Relaxed structures from a DFT study of these cases:
- a regular C-C bond with added O near the interface of SiO2 on the polar faces of 4H-SiC (model 4)
- a regular C-C bond near the interface of SiO2 on the polar faces of 4H-SiC (model 4)

They can include metastable forms and reference structures, such as a clean host or a free molecule. Learned potentials proposed many of the starting structures, and made any amorphous part.

A periodic cell (C92H8O63Si118, charge +1, net moment 1 μB), relaxed in r2SCAN:
281
Lattice="11.0972 0 0 -0.4268 11.089 0 -0.2095 -0.4619 25.8273" pbc="T T T"
C 8.876 4.123 0.644
C 10.204 9.216 0.557
C 1.636 0.395 0.712
C 9.73 1.125 0.719
C 6.704 1.919 0.687
C 0.753 3.33 0.713
C 7.167 9.965 0.683
C 4.171 10.668 0.742
C 3.76 2.576 0.831
C 5.913 4.717 0.81
C 2.938 5.535 0.78
C -0.051 6.28 0.764
C 8.038 7.033 0.789
C 5.062 7.738 0.826
C 2.174 8.563 0.766
Si 6.307 0.154 1.253
Si 0.343 1.61 1.344
Si 8.442 2.374 1.294
Si 10.586 4.57 1.34
Si 1.673 6.79 1.303
Si 9.762 7.522 1.306
Si 0.796 9.75 1.309
Si 8.911 10.461 1.255
Si 3.34 0.843 1.375
Si 2.471 3.818 1.354
Si 7.62 5.305 1.369
Si 4.637 6.008 1.36
Si 6.763 8.24 1.378
Si 5.437 3.057 1.514
Si 3.834 8.974 1.512
C 6.343 0.131 3.197
C 0.358 1.601 3.237
C 8.464 2.351 3.213
C 10.598 4.558 3.239
C 1.658 6.792 3.223
C 9.76 7.526 3.218
C 0.79 9.729 3.218
C 8.906 10.464 3.183
C 3.349 0.849 3.269
C 2.485 3.814 3.259
C 7.619 5.296 3.264
C 4.651 6.02 3.266
C 6.771 8.259 3.265
C 3.805 8.99 3.349
C 5.471 3.061 3.352
Si 9.744 1.106 3.837
Si -0.058 6.293 3.843
Si 10.179 9.242 3.845
Si 7.197 9.988 3.842
Si 1.637 0.366 3.866
Si 6.773 1.834 3.883
Si 3.754 2.575 3.911
Si 0.779 3.325 3.869
Si 8.898 4.063 3.868
Si 5.919 4.8 3.908
Si 2.928 5.543 3.863
Si 8.057 7.027 3.867
Si 5.081 7.746 3.91
Si 2.071 8.502 3.879
Si 4.224 10.73 3.893
C 9.748 1.105 5.744
C -0.062 6.286 5.741
C 10.179 9.247 5.743
C 7.195 9.988 5.748
C 1.644 0.371 5.764
C 6.773 1.838 5.781
C 3.772 2.579 5.794
C 0.785 3.32 5.763
C 8.902 4.057 5.761
C 5.92 4.8 5.79
C 2.927 5.543 5.758
C 8.051 7.022 5.76
C 5.07 7.757 5.787
C 2.068 8.506 5.766
C 4.219 10.729 5.783
Si 8.052 0.611 6.398
Si 5.064 1.355 6.421
Si 2.068 2.098 6.407
Si 10.178 2.825 6.391
Si 7.202 3.564 6.403
Si 4.205 4.306 6.397
Si 1.214 5.05 6.372
Si 9.33 5.786 6.376
Si 6.345 6.526 6.4
Si 3.353 7.269 6.386
Si 0.359 8.012 6.378
Si 8.472 8.754 6.375
Si 5.495 9.49 6.401
Si 2.504 10.232 6.391
Si 10.605 10.97 6.38
C -0.057 -0.111 8.281
C 8.053 0.611 8.306
C 5.067 1.351 8.335
C 2.079 2.109 8.314
C 10.18 2.824 8.301
C 7.204 3.563 8.308
C 4.211 4.3 8.295
C 1.214 5.049 8.263
C 9.323 5.784 8.273
C 6.334 6.525 8.29
C 3.352 7.267 8.278
C 0.358 8.013 8.276
C 8.469 8.753 8.274
C 5.494 9.49 8.309
C 2.507 10.234 8.288
Si 1.657 0.382 8.907
Si 9.756 1.098 8.932
Si 6.782 1.84 8.933
Si 3.79 2.586 8.947
Si 0.785 3.339 8.917
Si 8.914 4.064 8.922
Si 5.918 4.797 8.896
Si 2.922 5.535 8.876
Si -0.065 6.276 8.877
Si 8.04 7.022 8.879
Si 5.056 7.762 8.908
Si 2.074 8.505 8.885
Si 10.175 9.256 8.886
Si 7.203 9.98 8.93
Si 4.207 10.707 8.946
C 2.921 5.525 10.748
C 1.668 0.396 10.786
C 9.754 1.092 10.844
C 0.78 3.345 10.818
C 8.915 4.069 10.835
C 5.919 4.793 10.797
C -0.066 6.278 10.754
C 8.033 7.025 10.751
C 5.054 7.753 10.806
C 2.071 8.504 10.764
C 10.176 9.262 10.766
C 7.202 9.983 10.841
C 6.79 1.839 10.853
C 3.812 2.589 10.91
C 4.207 10.695 10.863
Si 1.645 6.77 11.343
Si 9.752 7.524 11.324
Si 0.371 1.608 11.424
Si 5.542 3.083 11.402
Si 2.486 3.826 11.434
Si 7.626 5.311 11.405
Si 4.61 6.021 11.377
Si 6.769 8.253 11.424
Si 0.796 9.755 11.361
Si 6.343 0.11 11.48
Si 3.363 0.847 11.505
Si 8.509 2.345 11.481
Si 10.612 4.596 11.487
Si 3.754 8.949 11.472
Si 8.91 10.448 11.51
C 9.73 7.521 13.142
O 5.884 3.175 13.2
C 4.591 5.951 13.246
C 1.646 6.765 13.18
C 0.783 9.769 13.202
C 0.366 1.614 13.285
C 2.382 3.891 13.335
C 7.59 5.325 13.291
C 6.766 8.249 13.32
C 6.32 0.148 13.392
C 3.347 0.714 13.428
C 8.525 2.355 13.408
C 3.74 8.857 13.436
C 10.581 4.643 13.488
C 8.908 10.416 13.542
Si 8.106 7.043 13.834
Si 1.597 0.336 13.91
Si 5.902 4.83 13.865
Si 2.86 5.59 13.89
Si -0.03 6.498 13.938
Si 5.099 7.643 13.922
Si 1.86 8.438 13.942
Si 9.8 1.094 14.008
Si 6.862 1.836 13.996
Si 0.719 3.329 13.993
Si 8.856 4.138 14.017
Si 10.315 9.092 13.95
Si 4.189 10.572 13.98
C 3.279 3.11 14.12
Si 7.136 9.94 14.072
C 3.69 1.891 14.322
H 4.257 1.686 15.229
C 0.347 8.015 15.172
O 8.43 6.979 15.447
O 1.415 0.421 15.548
O 5.68 4.812 15.473
O 2.793 5.574 15.515
O 5.393 7.415 15.528
O 10.004 1.195 15.646
O 6.857 2.023 15.598
O 0.762 3.046 15.625
O 8.608 4.343 15.639
O 4.234 10.486 15.614
O 6.778 9.848 15.698
Si 0.413 1.545 16.201
H 0.337 8.062 16.253
Si 8.47 5.733 16.495
Si 5.615 6.119 16.496
Si 5.454 10.159 16.632
Si 2.873 5.518 17.131
Si 6.677 1.882 17.221
O 7.042 5.947 17.282
O 9.794 5.735 17.398
O 6.194 0.384 17.5
O 4.33 6.206 17.474
O 5.474 2.893 17.56
O 1.436 6.141 17.557
O 0.541 1.478 17.78
O 4.907 9.162 17.797
O 3.134 4.105 17.877
O 7.974 2.032 18.188
Si -0.035 6.226 18.26
Si 4.413 3.443 18.65
O -0.388 7.777 18.584
O 10.47 10.394 19.146
Si 0.211 0.886 19.245
Si 4.568 9.613 19.338
O 3.916 -0.272 19.446
O 3.713 2.275 19.464
O 0.032 5.247 19.564
Si -0.04 8.966 19.629
O 5.335 4.324 19.671
O 10.082 1.799 19.802
Si 8.463 1.989 19.764
O 1.564 9.01 19.756
O 5.942 10.02 20.02
O 1.562 0.936 20.135
Si 3.184 0.961 20.192
O 2.234 6.473 20.24
O 4.01 8.365 20.209
O 7.877 3.401 20.346
Si 2.505 8.027 20.636
O 7.927 0.784 20.719
Si 6.4 3.905 20.84
Si 1.07 5.459 20.773
O 8.246 9.3 20.945
O 10.564 8.499 21.1
Si 7.055 10.366 21.097
O 1.799 4.157 21.409
O 5.784 2.603 21.571
O 8.554 6.763 21.716
O 3.639 1.079 21.753
Si 9.137 8.271 21.805
O 6.518 5.153 21.858
O 0.378 6.181 22.045
O 2.121 8.221 22.212
Si 4.563 2.163 22.514
O 6.543 10.093 22.613
Si 7.468 6.114 22.739
O 3.783 3.514 22.948
Si 2.44 4.376 22.905
Si 1.376 7.028 23.041
O 2.605 5.958 23.302
O 6.619 7.388 23.368
O 9.172 8.565 23.412
Si 6.236 8.955 23.735
O 5.201 1.545 23.878
O 8.215 5.18 23.879
O 4.629 9.041 23.949
O 7.648 2.552 24.047
O 2.959 -0.336 24.144
O 0.976 1.436 24.11
O 10.116 3.274 24.092
O 1.475 3.929 24.096
O -0.029 10.062 24.076
O 0.319 7.469 24.186
Si 10.363 8.684 24.518
Si 8.642 3.741 24.572
Si 1.461 0.01 24.68
Si 0.463 2.853 24.692
Si 6.264 2.279 24.857
Si 3.456 9.633 24.875
O 7.032 9.466 25.056
O 5.732 3.839 25.219
O 2.445 8.334 25.203
H 9.529 0.674 25.446
H 2.765 5.082 25.517
H -0.263 5.8 25.496
H 7.79 6.57 25.525
H 3.616 2.126 25.564
H 4.793 7.282 25.56

A periodic cell (C92H8O63Si118), relaxed in r2SCAN:
281
Lattice="11.0972 0 0 -0.4268 11.089 0 -0.2095 -0.4619 25.8273" pbc="T T T"
C 8.874 4.122 0.642
C 10.201 9.216 0.558
C 1.635 0.394 0.712
C 9.728 1.123 0.72
C 6.701 1.916 0.685
C 0.751 3.329 0.713
C 7.165 9.963 0.685
C 4.17 10.666 0.742
C 3.759 2.574 0.831
C 5.911 4.714 0.812
C 2.937 5.533 0.781
C -0.053 6.279 0.763
C 8.036 7.03 0.789
C 5.061 7.735 0.826
C 2.173 8.561 0.765
Si 6.305 0.151 1.256
Si 0.341 1.608 1.347
Si 8.44 2.372 1.296
Si 10.583 4.568 1.343
Si 1.671 6.787 1.306
Si 9.76 7.52 1.309
Si 0.794 9.748 1.311
Si 8.909 10.459 1.26
Si 3.339 0.841 1.379
Si 2.469 3.816 1.359
Si 7.618 5.303 1.373
Si 4.635 6.005 1.365
Si 6.761 8.237 1.381
Si 5.436 3.055 1.517
Si 3.833 8.971 1.514
C 6.342 0.127 3.197
C 0.357 1.597 3.237
C 8.462 2.347 3.212
C 10.596 4.555 3.239
C 1.656 6.789 3.223
C 9.757 7.523 3.218
C 0.788 9.726 3.217
C 8.904 10.46 3.184
C 3.348 0.845 3.269
C 2.483 3.811 3.26
C 7.617 5.292 3.264
C 4.649 6.016 3.267
C 6.769 8.254 3.265
C 3.803 8.986 3.349
C 5.469 3.057 3.352
Si 9.743 1.103 3.842
Si -0.06 6.289 3.848
Si 10.177 9.238 3.85
Si 7.195 9.983 3.848
Si 1.636 0.363 3.871
Si 6.772 1.83 3.889
Si 3.752 2.571 3.916
Si 0.777 3.322 3.874
Si 8.896 4.059 3.874
Si 5.917 4.796 3.914
Si 2.925 5.54 3.869
Si 8.055 7.023 3.873
Si 5.079 7.742 3.915
Si 2.069 8.498 3.884
Si 4.223 10.726 3.898
C 9.748 1.1 5.743
C -0.065 6.281 5.742
C 10.177 9.241 5.743
C 7.194 9.98 5.748
C 1.642 0.367 5.763
C 6.773 1.833 5.781
C 3.77 2.575 5.793
C 0.782 3.316 5.763
C 8.899 4.051 5.762
C 5.918 4.795 5.79
C 2.924 5.539 5.758
C 8.048 7.016 5.761
C 5.069 7.752 5.788
C 2.065 8.502 5.765
C 4.218 10.723 5.782
Si 8.053 0.603 6.402
Si 5.062 1.35 6.426
Si 2.066 2.094 6.413
Si 10.176 2.821 6.401
Si 7.2 3.56 6.412
Si 4.203 4.302 6.404
Si 1.211 5.045 6.379
Si 9.326 5.779 6.385
Si 6.342 6.52 6.41
Si 3.351 7.265 6.392
Si 0.356 8.006 6.385
Si 8.471 8.745 6.383
Si 5.494 9.485 6.409
Si 2.502 10.228 6.396
Si 10.604 10.964 6.386
C -0.057 -0.12 8.281
C 8.058 0.598 8.299
C 5.067 1.345 8.331
C 2.077 2.105 8.313
C 10.178 2.818 8.305
C 7.201 3.557 8.31
C 4.207 4.296 8.292
C 1.21 5.044 8.263
C 9.318 5.775 8.275
C 6.328 6.517 8.293
C 3.349 7.265 8.276
C 0.355 8.006 8.277
C 8.468 8.74 8.277
C 5.492 9.483 8.312
C 2.506 10.23 8.287
Si 1.656 0.378 8.912
Si 9.758 1.09 8.939
Si 6.788 1.827 8.93
Si 0.783 3.335 8.93
Si 8.908 4.058 8.944
Si 5.912 4.791 8.915
Si 2.919 5.532 8.881
Si -0.073 6.268 8.886
Si 8.034 7.008 8.898
Si 5.051 7.754 8.922
Si 2.072 8.502 8.89
Si 10.173 9.246 8.896
Si 7.205 9.969 8.937
Si 3.791 2.582 8.953
Si 4.205 10.704 8.954
C 2.914 5.529 10.739
C 1.669 0.392 10.784
C 9.763 1.081 10.844
C 6.809 1.812 10.825
C 0.782 3.342 10.824
C 8.907 4.062 10.847
C 5.904 4.782 10.803
C -0.078 6.269 10.754
C 8.02 7.003 10.761
C 5.046 7.747 10.813
C 2.068 8.505 10.763
C 10.175 9.25 10.772
C 7.206 9.967 10.84
C 3.819 2.586 10.893
C 4.204 10.694 10.867
Si 1.631 6.771 11.336
Si 9.734 7.509 11.339
Si 0.377 1.606 11.432
Si 5.568 3.054 11.391
Si 2.493 3.833 11.445
Si 4.599 6.012 11.401
Si 6.765 8.235 11.433
Si 0.793 9.754 11.369
Si 6.35 0.095 11.476
Si 3.36 0.859 11.503
Si 8.521 2.335 11.486
Si 10.605 4.588 11.509
Si 7.597 5.288 11.478
Si 3.749 8.948 11.486
Si 8.912 10.439 11.516
O 6.022 3.067 13.104
C 1.592 6.8 13.164
C 9.695 7.515 13.152
C 0.784 9.792 13.209
C 0.38 1.613 13.29
C 2.458 3.899 13.328
C 7.513 5.28 13.331
C 4.513 5.998 13.26
C 6.755 8.232 13.319
C 6.336 0.119 13.382
C 3.348 0.803 13.449
C 8.566 2.333 13.408
C 10.598 4.625 13.508
C 3.727 8.886 13.451
C 8.911 10.412 13.545
Si 8.055 6.973 13.836
Si 1.613 0.36 13.917
Si 2.785 5.63 13.866
Si -0.063 6.498 13.938
Si 5.089 7.637 13.927
Si 1.845 8.453 13.945
Si 10.303 9.087 13.946
Si 9.825 1.093 14.011
Si 6.912 1.799 13.962
Si 0.798 3.324 13.989
C 3.706 3.34 13.973
Si 8.812 4.148 14.022
Si 5.363 4.537 14.017
Si 4.182 10.607 13.986
C 3.895 2.023 14.147
Si 7.139 9.911 14.058
H 4.729 1.791 14.81
C 0.334 8.019 15.173
O 2.737 5.62 15.504
O 8.416 6.977 15.453
O 5.378 7.44 15.539
O 1.447 0.421 15.56
O 6.883 2.011 15.578
O 0.844 3.034 15.626
O 5.583 4.812 15.608
O 4.251 10.54 15.623
O 10.038 1.202 15.652
O 8.603 4.335 15.665
O 6.787 9.828 15.688
Si 0.448 1.551 16.2
H 0.314 8.073 16.254
Si 8.435 5.733 16.497
Si 5.583 6.163 16.53
Si 5.473 10.159 16.619
Si 2.858 5.545 17.113
Si 6.711 1.864 17.199
O 7.019 5.985 17.308
O 9.752 5.745 17.426
O 6.278 0.356 17.505
O 4.276 6.289 17.494
O 5.483 2.826 17.575
O 1.411 6.123 17.578
O 0.558 1.488 17.787
O 3.168 4.121 17.829
O 4.902 9.177 17.793
O 8.002 2.049 18.177
Si -0.064 6.225 18.26
Si 4.419 3.438 18.618
O -0.397 7.782 18.593
O 10.464 10.404 19.147
Si 0.214 0.895 19.242
Si 4.561 9.63 19.326
O 3.917 -0.244 19.43
O 3.682 2.314 19.471
O 5.346 4.324 19.641
O 0.007 5.261 19.581
Si -0.047 8.975 19.626
O 10.09 1.807 19.81
Si 8.471 1.995 19.751
O 1.557 9.026 19.758
O 5.926 10.03 20.032
O 1.559 0.937 20.146
Si 3.18 0.982 20.183
O 2.224 6.486 20.249
O 3.999 8.387 20.206
O 7.882 3.403 20.346
Si 2.498 8.041 20.633
O 7.932 0.787 20.709
Si 6.401 3.912 20.818
Si 1.057 5.473 20.775
O 8.235 9.296 20.943
O 10.562 8.516 21.104
Si 7.051 10.374 21.093
O 1.786 4.17 21.412
O 5.78 2.62 21.566
O 3.643 1.088 21.745
O 8.561 6.765 21.717
O 6.518 5.162 21.838
Si 9.136 8.277 21.803
O 0.372 6.194 22.054
O 2.12 8.233 22.214
Si 4.561 2.175 22.506
O 6.55 10.102 22.616
Si 7.467 6.114 22.73
O 3.773 3.521 22.947
Si 2.431 4.385 22.904
Si 1.375 7.04 23.043
O 2.601 5.966 23.305
O 6.619 7.391 23.36
O 9.169 8.571 23.412
Si 6.239 8.959 23.732
O 5.197 1.553 23.87
O 8.209 5.175 23.871
O 4.631 9.045 23.947
O 7.645 2.55 24.047
O 2.957 -0.339 24.144
O 0.984 1.441 24.111
O 10.112 3.269 24.092
O 1.465 3.938 24.095
O -0.037 10.071 24.079
O 0.318 7.48 24.19
Si 10.358 8.69 24.52
Si 8.638 3.739 24.572
Si 1.46 0.012 24.682
Si 0.462 2.855 24.694
Si 6.261 2.279 24.857
Si 3.456 9.632 24.876
O 7.032 9.462 25.057
O 5.731 3.838 25.219
O 2.447 8.331 25.202
H 9.527 0.67 25.447
H 2.764 5.078 25.518
H -0.265 5.799 25.496
H 7.788 6.568 25.525
H 3.614 2.123 25.565
H 4.792 7.279 25.561

A periodic cell (C92H8O63Si118, charge +2), relaxed in HSE06:
281
Lattice="11.0972 0 0 -0.4268 11.089 0 -0.2095 -0.4619 25.8273" pbc="T T T"
C 10.21 9.217 0.569
C 1.638 0.399 0.735
C 9.732 1.13 0.737
C 6.703 1.924 0.706
C 0.755 3.336 0.732
C 8.877 4.13 0.662
C 7.168 9.968 0.679
C 5.916 4.719 0.823
C 2.939 5.54 0.801
C -0.046 6.287 0.784
C 8.042 7.036 0.81
C 5.063 7.743 0.848
C 2.179 8.57 0.78
C 4.173 10.672 0.767
C 3.763 2.58 0.854
Si 6.311 0.157 1.264
Si 8.444 2.38 1.306
Si 1.677 6.798 1.322
Si 9.765 7.527 1.323
Si 0.798 9.752 1.324
Si 8.913 10.463 1.26
Si 3.342 0.847 1.393
Si 0.344 1.614 1.359
Si 2.472 3.823 1.371
Si 10.588 4.576 1.354
Si 7.62 5.31 1.388
Si 4.641 6.01 1.375
Si 6.766 8.246 1.391
Si 5.44 3.062 1.533
Si 3.836 8.978 1.533
C 6.348 0.135 3.208
C 8.467 2.356 3.226
C 1.662 6.798 3.239
C 9.763 7.532 3.233
C 0.793 9.734 3.233
C 8.908 10.467 3.191
C 3.352 0.854 3.287
C 0.361 1.605 3.253
C 2.488 3.819 3.276
C 10.601 4.564 3.253
C 7.621 5.3 3.281
C 4.654 6.023 3.282
C 6.774 8.265 3.279
C 5.474 3.066 3.371
C 3.808 8.995 3.37
Si 9.746 1.11 3.841
Si -0.054 6.298 3.849
Si 7.201 9.993 3.848
Si 1.64 0.371 3.874
Si 6.778 1.838 3.889
Si 3.756 2.58 3.919
Si 0.781 3.33 3.876
Si 8.902 4.067 3.876
Si 5.923 4.804 3.917
Si 2.931 5.549 3.87
Si 8.06 7.032 3.873
Si 5.085 7.75 3.916
Si 2.073 8.508 3.889
Si 10.181 9.248 3.851
Si 4.229 10.736 3.9
C -0.058 6.291 5.75
C 1.647 0.376 5.774
C 9.751 1.109 5.752
C 6.777 1.842 5.79
C 3.776 2.584 5.805
C 0.788 3.325 5.772
C 8.906 4.061 5.772
C 5.924 4.804 5.801
C 2.931 5.548 5.768
C 8.055 7.027 5.769
C 5.075 7.762 5.797
C 2.071 8.512 5.777
C 10.182 9.252 5.752
C 7.199 9.993 5.755
C 4.223 10.734 5.793
Si 11.035 -0.114 6.38
Si 8.056 0.615 6.399
Si 5.069 1.36 6.42
Si 2.071 2.103 6.406
Si 10.182 2.829 6.391
Si 7.207 3.568 6.403
Si 4.21 4.311 6.395
Si 1.217 5.055 6.37
Si 9.333 5.79 6.376
Si 6.349 6.531 6.4
Si 3.357 7.275 6.384
Si 0.361 8.017 6.378
Si 8.476 8.759 6.374
Si 5.5 9.496 6.401
Si 2.508 10.238 6.392
C -0.053 -0.106 8.284
C 8.057 0.616 8.309
C 5.072 1.355 8.339
C 2.083 2.114 8.319
C 10.185 2.827 8.308
C 7.21 3.567 8.311
C 4.216 4.305 8.296
C 1.219 5.053 8.265
C 9.327 5.788 8.276
C 6.337 6.53 8.293
C 3.357 7.275 8.278
C 0.361 8.017 8.28
C 8.472 8.759 8.275
C 5.498 9.496 8.312
C 2.511 10.24 8.293
Si 1.659 0.385 8.899
Si 9.759 1.101 8.927
Si 6.788 1.845 8.926
Si 3.797 2.59 8.929
Si 0.789 3.345 8.906
Si 8.918 4.069 8.916
Si 5.924 4.802 8.885
Si 2.927 5.545 8.854
Si -0.063 6.282 8.869
Si 8.045 7.028 8.869
Si 5.061 7.769 8.9
Si 2.077 8.51 8.877
Si 10.177 9.261 8.877
Si 7.208 9.985 8.924
Si 4.211 10.711 8.939
C 2.929 5.541 10.734
C 8.037 7.03 10.744
C 1.671 0.401 10.785
C 9.757 1.095 10.842
C 0.786 3.352 10.828
C 8.921 4.072 10.832
C 5.925 4.799 10.792
C -0.061 6.281 10.752
C 5.058 7.762 10.803
C 2.075 8.507 10.763
C 10.179 9.267 10.761
C 7.206 9.988 10.837
C 6.795 1.843 10.852
C 3.817 2.596 10.909
C 4.21 10.701 10.864
Si 1.646 6.776 11.329
Si 9.754 7.529 11.309
Si 0.796 9.755 11.346
Si 0.37 1.607 11.414
Si 5.552 3.09 11.39
Si 2.499 3.849 11.352
Si 7.634 5.318 11.389
Si 4.623 6.031 11.355
Si 6.775 8.258 11.411
Si 6.35 0.113 11.471
Si 3.365 0.847 11.482
Si 8.513 2.349 11.472
Si 10.609 4.605 11.482
Si 3.757 8.954 11.465
Si 8.912 10.449 11.503
C 9.734 7.52 13.126
O 5.859 3.173 13.209
C 4.597 5.946 13.227
C 1.654 6.74 13.174
C 0.786 9.76 13.186
C 0.358 1.609 13.276
C 2.336 3.875 13.313
C 7.594 5.329 13.274
C 6.77 8.249 13.305
C 6.326 0.152 13.382
C 3.341 0.709 13.428
C 8.527 2.359 13.4
C 3.736 8.863 13.438
C 10.568 4.653 13.484
C 8.909 10.408 13.533
Si 5.921 4.834 13.844
Si 8.111 7.045 13.822
Si 1.577 0.318 13.902
C 3.128 2.965 13.875
Si 2.892 5.613 13.884
Si -0.035 6.501 13.931
Si 5.106 7.648 13.905
Si 1.86 8.433 13.932
Si 10.315 9.086 13.934
Si 9.792 1.083 13.997
Si 6.871 1.837 13.991
Si 0.647 3.316 14
Si 8.845 4.143 14.007
Si 4.213 10.575 13.98
Si 7.136 9.935 14.063
C 3.642 1.894 14.338
C 0.351 8.014 15.151
H 4.134 1.8 15.3
O 5.655 4.8 15.441
O 8.443 6.974 15.428
O 1.412 0.416 15.535
O 2.801 5.457 15.488
O 5.394 7.399 15.501
O 10.003 1.186 15.63
O 6.844 2.016 15.589
O 0.765 3.025 15.615
O 8.599 4.346 15.622
O 4.243 10.54 15.609
O 6.759 9.834 15.678
Si 0.402 1.525 16.202
H 0.34 8.06 16.232
Si 8.47 5.733 16.483
Si 5.606 6.106 16.47
Si 5.455 10.167 16.633
Si 2.868 5.481 17.121
Si 6.688 1.878 17.222
O 7.032 5.94 17.246
O 9.79 5.729 17.383
O 4.31 6.2 17.427
O 6.233 0.375 17.497
O 5.462 2.864 17.54
O 1.426 6.098 17.51
O 0.534 1.463 17.773
O 4.887 9.175 17.782
O 3.153 4.084 17.871
O 7.976 2.046 18.187
Si -0.034 6.21 18.246
O -0.365 7.765 18.549
Si 4.427 3.42 18.654
O 10.483 10.378 19.125
Si 0.213 0.866 19.245
Si 4.564 9.598 19.341
O 3.923 -0.282 19.468
O 3.719 2.257 19.458
O 0.033 5.237 19.547
Si -0.038 8.948 19.612
O 5.362 4.302 19.653
O 1.563 8.994 19.744
O 10.077 1.768 19.795
Si 8.46 1.975 19.767
O 5.945 9.979 20.015
O 1.568 0.929 20.123
Si 3.188 0.954 20.204
O 2.218 6.458 20.222
O 4.001 8.338 20.183
O 7.885 3.386 20.352
Si 2.498 8.008 20.622
O 7.903 0.77 20.702
Si 6.413 3.901 20.845
Si 1.057 5.45 20.77
O 8.253 9.309 20.958
O 10.551 8.478 21.07
Si 7.045 10.352 21.1
O 1.776 4.151 21.413
O 5.784 2.611 21.576
O 8.546 6.77 21.729
O 3.641 1.093 21.759
O 6.528 5.157 21.846
Si 9.138 8.272 21.808
O 0.364 6.18 22.032
O 2.118 8.203 22.195
Si 4.565 2.178 22.52
O 6.526 10.078 22.612
Si 7.463 6.117 22.747
O 3.779 3.529 22.93
Si 2.426 4.37 22.904
Si 1.364 7.02 23.026
O 2.583 5.95 23.296
O 6.613 7.387 23.377
O 9.193 8.569 23.411
Si 6.227 8.951 23.746
O 5.199 1.575 23.889
O 8.2 5.181 23.889
O 4.625 9.042 23.977
O 0.954 1.429 24.137
O 7.65 2.558 24.074
O 10.116 3.29 24.115
O 1.485 3.908 24.104
O -0.017 10.058 24.097
O 2.961 -0.33 24.174
O 0.327 7.467 24.183
Si 10.374 8.681 24.524
Si 8.639 3.75 24.589
Si 1.46 0.011 24.704
Si 0.459 2.853 24.709
Si 6.264 2.292 24.877
Si 3.453 9.635 24.902
O 7.023 9.457 25.068
O 2.442 8.344 25.239
O 5.737 3.844 25.252
H 9.534 0.683 25.465
H 2.761 5.085 25.537
H -0.255 5.813 25.517
H 7.795 6.565 25.546
H 3.624 2.128 25.588
H 4.79 7.291 25.583
